Relaxed surfaces of HfZr3 (P63/mmc)

Miller indices refer to the conventional cell with roughly a = 6.4 Å, c = 5.1 Å. A slab's termination, or an adsorbate's site, needn't be the most stable one. Unless it was free, the lattice is the bulk crystal's, which may come from another functional.

A (0001) slab (4 Hf and 12 Zr atoms), relaxed in r2SCAN:
16
Lattice="6.4706 0 0 -3.2353 5.6037 0 0 0 22.6873" pbc="T T F"
Zr 1.653 0.954 7.613
Zr 4.818 0.954 7.613
Hf 0 3.736 7.565
Zr 3.235 3.695 7.613
Zr 0 1.885 9.981
Hf 3.235 1.868 10.046
Zr -1.603 4.661 9.981
Zr 1.603 4.661 9.981
Hf 0 3.736 12.641
Zr 1.632 0.942 12.706
Zr 4.838 0.942 12.706
Zr 3.235 3.719 12.706
Zr 0 1.908 15.074
Hf 3.235 1.868 15.122
Zr -1.583 4.649 15.074
Zr 1.583 4.649 15.074

A (0001) slab with H added as an adsorbate (1 H, 4 Hf and 12 Zr atoms), relaxed in r2SCAN with the first 8 atoms held:
17
Lattice="6.4706 0 0 -3.2353 5.6037 0 0 0 22.6873" pbc="T T F"
Hf 0 3.736 6.315
Zr 1.653 0.954 6.363
Zr 4.818 0.954 6.363
Zr 3.235 3.695 6.363
Zr 0 1.885 8.731
Zr -1.603 4.661 8.731
Zr 1.603 4.661 8.731
Hf 3.235 1.868 8.796
Zr 1.616 0.933 11.446
Zr 4.853 0.935 11.447
Hf 0.002 3.737 11.393
Zr 3.237 3.735 11.447
Hf 3.234 1.867 13.825
Zr 0.001 1.928 13.878
Zr -1.565 4.64 13.878
Zr 1.565 4.639 13.876
H -0.001 3.735 14.966

A (0001) slab with H added as an adsorbate (1 H, 4 Hf and 12 Zr atoms), relaxed in r2SCAN with the first 8 atoms held:
17
Lattice="6.4706 0 0 -3.2353 5.6037 0 0 0 22.6873" pbc="T T F"
Hf 0 3.736 6.315
Zr 1.653 0.954 6.363
Zr 4.818 0.954 6.363
Zr 3.235 3.695 6.363
Zr 0 1.885 8.731
Zr -1.603 4.661 8.731
Zr 1.603 4.661 8.731
Hf 3.235 1.868 8.796
Zr 4.829 0.944 11.431
Hf -0.003 3.733 11.404
Zr 1.619 0.94 11.457
Zr 3.227 3.726 11.457
Zr -1.594 4.651 13.81
Zr -0.021 1.899 13.857
Hf 3.223 1.871 13.877
Zr 1.576 4.664 13.856
H 1.642 2.783 14.911

A (0001) slab with OH added as an adsorbate (1 H, 4 Hf, 1 O and 12 Zr atoms), relaxed in r2SCAN with the first 8 atoms held:
18
Lattice="6.4706 0 0 -3.2353 5.6037 0 0 0 22.6873" pbc="T T F"
Hf 0 3.736 6.315
Zr 1.653 0.954 6.363
Zr 4.818 0.954 6.363
Zr 3.235 3.695 6.363
Zr 0 1.885 8.731
Zr -1.603 4.661 8.731
Zr 1.603 4.661 8.731
Hf 3.235 1.868 8.796
Zr 4.829 0.95 11.422
Hf 0.02 3.727 11.413
Zr 1.625 0.961 11.457
Zr 3.217 3.719 11.457
Zr -1.594 4.659 13.768
Zr -0.045 1.881 13.865
Hf 3.247 1.865 13.899
Zr 1.586 4.707 13.865
O 1.661 2.781 15.1
H 1.66 2.782 16.064
